Relaxed surfaces of MgMnPF (P4/nmm)

Miller indices refer to the conventional cell with roughly a = 3.8 Å, c = 7.9 Å. A slab's termination, or an adsorbate's site, needn't be the most stable one. Unless it was free, the lattice is the bulk crystal's, which may come from another functional.

A (103) slab (10 F, 10 Mg, 10 Mn and 10 P atoms), relaxed in r2SCAN with the first 16 atoms held:
40
Lattice="3.7411 0 0 0 13.794 0 0 0 24.5231" pbc="T T F"
Mn 2.806 0.858 10.63
F 0.935 7.755 10.63
P 2.806 3.236 10.742
Mg 0.935 5.604 10.838
Mg 2.806 8.383 11.51
P 0.935 10.751 11.607
F 2.806 6.233 11.718
Mn 0.935 13.13 11.718
F 0.935 4.711 12.805
Mn 2.806 11.608 12.805
P 2.806 0.192 12.917
Mg 0.935 2.56 13.013
Mg 2.806 5.339 13.685
P 0.935 7.707 13.781
F 2.806 3.189 13.893
Mn 0.935 10.086 13.893
F 2.806 12.99 7.006
P 0.935 3.036 7.204
Mn 0.935 5.493 7.207
Mg 2.806 1.034 7.579
F 0.935 10.672 8.168
P 2.806 6.471 8.262
Mn 2.806 4.037 8.42
Mg 2.806 11.758 8.488
Mg 0.935 8.756 8.898
P 0.935 13.783 9.409
Mn 0.935 2.412 9.513
F 2.806 9.278 9.456
Mn 2.806 8.532 15.01
F 0.935 1.666 15.065
P 2.806 10.954 15.114
Mg 2.806 2.186 15.624
Mg 0.935 12.976 16.035
Mn 0.935 6.906 16.103
P 0.935 4.472 16.262
F 2.806 0.27 16.354
Mg 0.935 9.908 16.945
Mn 2.806 5.451 17.317
P 2.806 7.908 17.319
F 0.935 11.745 17.519

A (001) slab (4 F, 4 Mg, 4 Mn and 4 P atoms), relaxed in r2SCAN with the first 6 atoms held:
16
Lattice="3.7411 0 0 0 3.7411 0 0 0 30.359" pbc="T T F"
P 0.935 0.935 12.643
Mg 2.806 2.806 14.098
F 2.806 0.935 15.18
F 0.935 2.806 15.18
Mg 0.935 0.935 16.261
P 2.806 2.806 17.716
F 0.935 2.806 7.417
Mg 0.935 0.935 8.296
P 2.806 2.806 9.689
Mn 2.806 0.935 11.168
Mn 0.935 2.806 11.175
Mn 2.806 0.935 19.185
Mn 0.935 2.806 19.19
P 0.935 0.935 20.669
Mg 2.806 2.806 22.06
F 2.806 0.935 22.939

A (102) slab (8 F, 8 Mg, 8 Mn and 8 P atoms), relaxed in r2SCAN with the first 16 atoms held:
32
Lattice="3.7411 0 0 0 10.9679 0 0 0 23.8939" pbc="T T F"
F 0.935 1.018 9.895
Mn 0.935 6.502 9.895
P 0.935 4.148 10.258
Mg 0.935 9.919 10.526
Mg 2.806 1.808 10.633
P 2.806 7.579 10.901
Mn 2.806 5.226 11.263
F 2.806 10.71 11.263
Mn 0.935 3.95 12.631
F 0.935 9.434 12.631
P 0.935 1.596 12.993
Mg 0.935 7.367 13.261
Mg 2.806 10.224 13.368
P 2.806 5.027 13.636
Mn 2.806 2.674 13.998
F 2.806 8.158 13.998
Mn 0.935 9.026 6.981
F 0.935 3.241 7.219
P 0.935 6.653 7.517
P 2.806 10.251 7.783
Mg 0.935 1.369 7.944
Mg 2.806 4.233 8.057
Mn 2.806 7.86 8.464
F 2.806 2.225 8.603
F 0.935 6.951 15.291
Mn 0.935 1.316 15.43
Mg 0.935 4.943 15.837
Mg 2.806 7.807 15.95
P 0.935 9.893 16.111
P 2.806 2.523 16.377
F 2.806 5.935 16.675
Mn 2.806 0.15 16.913
